Relaxed structures: Fm-3m CaF2(111) on Pnma SrV2O6(001)

6 cells of CaF2(111) on 2 of SrV2O6(001), with [10-1] along [010]; the film is strained by −3.1% and −5.0% in the plane and +4.5% along its normal. The learned potential PET-MAD placed the film on the substrate, for up to three pairs of terminations. DFT then relaxed up to 6 Å on each side of the interface, with the rest of the substrate held and the rest of the film rigid, and the same atoms of each slab alone.

The interface (36 Ca, 72 F, 72 O, 12 Sr and 24 V atoms), relaxed in r2SCAN+rVV10:
216
Lattice="3.6458 0 0 0 19.3261 0 0 0 51.2" pbc="T T F"
O 0.914 5.756 6.762
O 0.914 15.419 6.762
O 2.735 7.846 7.161
O 2.735 17.509 7.161
O 2.737 1.723 7.529
V 0.914 7.253 7.472
O 0.912 9.375 7.494
O 2.737 11.386 7.529
V 0.914 16.916 7.472
O 0.912 19.038 7.494
V 2.74 0.059 7.912
V 2.74 9.722 7.912
Sr 0.911 3.503 7.952
Sr 0.911 13.166 7.952
O 0.914 6.96 9.061
O 0.914 16.623 9.061
O 2.736 4.526 9.417
O 2.736 14.189 9.417
O 2.739 9.489 9.545
O 2.739 19.152 9.545
O 0.914 2.119 9.963
O 0.914 11.782 9.963
V 2.733 4.864 11.034
V 2.733 14.527 11.034
Sr 0.913 8.419 11.068
Sr 0.913 18.082 11.068
O 2.736 6.506 11.27
O 2.736 16.169 11.27
V 0.91 2.475 11.532
O 0.912 4.525 11.5
V 0.91 12.138 11.532
O 0.912 14.188 11.5
O 2.735 2.96 11.818
O 2.735 12.623 11.818
O 0.911 0.998 12.34
O 0.911 10.661 12.34
O 2.734 8.665 12.898
O 2.734 18.328 12.898
O 0.911 6.711 13.444
O 0.911 16.374 13.444
O 2.734 5.145 13.735
V 2.734 7.193 13.733
O 2.734 14.808 13.735
V 2.734 16.856 13.733
O 0.911 3.147 13.947
O 0.911 12.811 13.947
Sr 2.734 1.269 14.137
Sr 2.734 10.932 14.137
V 0.911 4.801 14.201
V 0.911 14.464 14.201
O 2.734 7.565 15.309
O 2.734 17.228 15.309
O 0.911 0.264 15.681
O 0.911 9.927 15.681
O 0.911 5.096 15.826
O 0.911 14.759 15.826
O 2.734 2.733 16.197
O 2.734 12.396 16.197
V 0.911 9.632 17.305
V 0.911 19.295 17.305
Sr 2.734 6.101 17.369
Sr 2.734 15.764 17.369
O 0.911 7.979 17.56
O 0.911 17.642 17.56
O 2.734 0.314 17.771
V 2.734 2.361 17.773
O 2.734 9.977 17.771
V 2.734 12.024 17.773
O 0.911 1.88 18.062
O 0.911 11.543 18.062
O 2.734 3.834 18.608
O 2.734 13.497 18.608
O 0.911 5.829 19.166
O 0.911 15.492 19.166
O 2.76 7.784 19.682
O 2.708 17.447 19.682
V 0.943 7.31 19.973
O 0.938 9.365 19.963
V 0.88 16.973 19.974
O 0.884 19.028 19.963
O 2.765 1.695 20.213
O 2.703 11.358 20.213
V 2.691 0.045 20.427
Sr 0.997 3.589 20.45
V 2.777 9.708 20.427
Sr 0.825 13.252 20.45
O 0.994 6.957 21.541
O 0.828 16.62 21.541
O 2.825 9.396 22.037
O 2.643 19.059 22.038
O 3.062 4.617 22.098
O 2.405 14.28 22.098
O 1.338 2.279 22.555
O 0.483 11.941 22.555
Sr 1.202 8.351 23.591
Sr 0.62 18.013 23.591
V 3.123 4.919 23.712
V 2.344 14.582 23.712
O 3.096 6.594 23.924
O 2.371 16.256 23.925
V 1.413 2.392 24.156
O 1.376 4.551 24.186
V 0.407 12.055 24.156
O 0.445 14.214 24.186
O 3.244 2.964 24.495
O 2.222 12.626 24.495
O 1.495 0.772 24.65
O 0.325 10.435 24.65
F 1.852 8.591 26.035
F 3.613 18.254 26.034
F 3.554 5.555 26.403
F 1.911 15.218 26.403
F 1.632 2.529 26.454
F 0.188 12.192 26.454
Ca 1.742 0.231 26.97
Ca 0.077 9.894 26.971
Ca 1.77 6.632 27.23
Ca 0.048 16.296 27.23
Ca 3.483 3.473 27.258
Ca 1.982 13.136 27.258
F 3.549 1.199 27.899
F 1.915 10.862 27.899
F 3.619 7.817 27.973
F 1.845 17.48 27.973
F 1.699 4.563 28.14
F 0.12 14.226 28.14
F 1.77 0.23 29.572
F 3.579 3.387 29.599
F 1.815 6.688 29.587
F 0.048 9.893 29.572
F 1.886 13.05 29.599
F 0.003 16.352 29.587
Ca 3.601 1.272 30.42
Ca 3.645 7.765 30.424
Ca 1.863 10.935 30.42
Ca 1.819 17.428 30.424
Ca 1.778 4.509 30.465
Ca 0.041 14.172 30.465
F 1.783 2.369 31.293
F 3.618 5.605 31.274
F 1.832 8.819 31.293
F 0.035 12.032 31.293
F 1.847 15.268 31.274
F 3.632 18.482 31.293
F 3.643 1.278 32.847
F 1.821 4.499 32.847
F 3.643 7.72 32.847
F 1.821 10.941 32.847
F 3.643 14.162 32.847
F 1.821 17.383 32.847
Ca 1.82 2.362 33.697
Ca 3.643 5.583 33.697
Ca 1.82 8.804 33.697
Ca 3.643 12.025 33.697
Ca 1.82 15.246 33.697
Ca 3.643 18.467 33.697
F 1.82 0.224 34.547
F 3.643 3.445 34.547
F 1.82 6.667 34.547
F 3.643 9.887 34.547
F 1.82 13.108 34.547
F 3.643 16.329 34.547
F 1.821 2.352 36.12
F 3.643 5.572 36.12
F 1.821 8.793 36.12
F 3.643 12.015 36.12
F 1.821 15.236 36.12
F 3.643 18.457 36.12
Ca 1.82 0.214 36.97
Ca 3.643 3.435 36.97
Ca 1.82 6.656 36.97
Ca 3.643 9.877 36.97
Ca 1.82 13.098 36.97
Ca 3.643 16.319 36.97
F 3.643 1.298 37.82
F 1.82 4.519 37.82
F 3.643 7.74 37.82
F 1.82 10.961 37.82
F 3.643 14.182 37.82
F 1.82 17.403 37.82
F 1.82 0.195 39.392
F 3.643 3.416 39.392
F 1.82 6.637 39.392
F 3.643 9.858 39.392
F 1.82 13.079 39.392
F 3.643 16.3 39.392
Ca 3.639 1.278 40.251
Ca 1.816 4.499 40.251
Ca 3.639 7.72 40.251
Ca 1.816 10.941 40.251
Ca 3.639 14.162 40.251
Ca 1.816 17.383 40.251
F 1.821 2.359 41.098
F 3.644 5.58 41.098
F 1.821 8.801 41.098
F 3.644 12.022 41.098
F 1.821 15.243 41.098
F 3.644 18.465 41.098
F 0.002 1.261 42.647
F 1.825 4.482 42.647
F 0.002 7.703 42.647
F 1.825 10.924 42.647
F 0.002 14.145 42.647
F 1.825 17.366 42.647
Ca 1.824 2.34 43.511
Ca 0.001 5.561 43.511
Ca 1.824 8.782 43.511
Ca 0.001 12.003 43.511
Ca 1.824 15.224 43.511
Ca 0.001 18.445 43.511
F 1.826 0.201 44.4
F 0.003 3.422 44.4
F 1.826 6.643 44.4
F 0.003 9.864 44.4
F 1.826 13.085 44.4
F 0.003 16.306 44.4

The strained slab of Fm-3m CaF2(111) alone (36 Ca and 72 F atoms), relaxed in r2SCAN+rVV10:
108
Lattice="3.6458 0 0 0 19.3261 0 0 0 32" pbc="T T F"
F 1.821 2.387 6.961
F 3.643 5.607 6.96
F 1.82 8.828 6.959
F 3.643 12.049 6.959
F 1.821 15.27 6.959
F 3.643 18.491 6.96
Ca 1.821 0.242 7.838
Ca 3.643 3.463 7.839
Ca 1.82 6.684 7.838
Ca 3.643 9.905 7.837
Ca 1.82 13.126 7.837
Ca 3.643 16.347 7.837
F 3.643 1.324 8.693
F 1.821 4.547 8.694
F 3.643 7.767 8.693
F 1.82 10.988 8.692
F 3.643 14.209 8.692
F 1.821 17.43 8.693
F 1.82 0.224 10.242
F 3.643 3.445 10.241
F 1.82 6.667 10.242
F 3.643 9.887 10.241
F 1.82 13.108 10.241
F 3.643 16.329 10.241
Ca 3.643 1.305 11.095
Ca 1.82 4.527 11.094
Ca 3.643 7.748 11.095
Ca 1.82 10.969 11.095
Ca 3.643 14.19 11.094
Ca 1.82 17.411 11.095
F 1.82 2.388 11.946
F 3.643 5.609 11.945
F 1.82 8.83 11.946
F 3.643 12.051 11.945
F 1.82 15.271 11.946
F 3.643 18.492 11.946
F 3.642 1.286 13.509
F 1.819 4.507 13.509
F 3.642 7.728 13.509
F 1.819 10.949 13.509
F 3.642 14.17 13.509
F 1.819 17.391 13.509
Ca 1.819 2.37 14.36
Ca 3.642 5.591 14.36
Ca 1.819 8.812 14.36
Ca 3.642 12.033 14.36
Ca 1.819 15.254 14.36
Ca 3.642 18.475 14.36
F 1.819 0.233 15.21
F 3.642 3.454 15.21
F 1.819 6.675 15.21
F 3.642 9.896 15.21
F 1.819 13.117 15.21
F 3.642 16.338 15.21
F 1.819 2.36 16.782
F 3.642 5.581 16.782
F 1.819 8.802 16.782
F 3.642 12.023 16.782
F 1.819 15.244 16.782
F 3.642 18.465 16.782
Ca 1.819 0.223 17.633
Ca 3.642 3.444 17.633
Ca 1.819 6.665 17.633
Ca 3.642 9.886 17.633
Ca 1.819 13.107 17.633
Ca 3.642 16.328 17.633
F 3.642 1.307 18.483
F 1.819 4.528 18.483
F 3.642 7.749 18.483
F 1.819 10.97 18.483
F 3.642 14.191 18.483
F 1.819 17.412 18.483
F 1.819 0.204 20.054
F 3.642 3.425 20.054
F 1.819 6.646 20.054
F 3.642 9.867 20.054
F 1.819 13.088 20.054
F 3.642 16.309 20.054
Ca 3.638 1.286 20.913
Ca 1.815 4.507 20.913
Ca 3.638 7.728 20.913
Ca 1.815 10.95 20.913
Ca 3.638 14.17 20.913
Ca 1.815 17.392 20.913
F 1.819 2.368 21.761
F 3.642 5.589 21.761
F 1.819 8.81 21.761
F 3.642 12.031 21.761
F 1.819 15.252 21.761
F 3.642 18.473 21.761
F 0.001 1.27 23.31
F 1.823 4.491 23.31
F 0.001 7.712 23.31
F 1.823 10.933 23.31
F 0.001 14.154 23.31
F 1.823 17.375 23.31
Ca 1.822 2.348 24.174
Ca 3.645 5.569 24.174
Ca 1.822 8.79 24.174
Ca 3.645 12.011 24.174
Ca 1.822 15.232 24.174
Ca 3.645 18.453 24.174
F 1.825 0.209 25.063
F 0.002 3.43 25.063
F 1.825 6.651 25.063
F 0.002 9.872 25.063
F 1.825 13.093 25.063
F 0.002 16.314 25.063
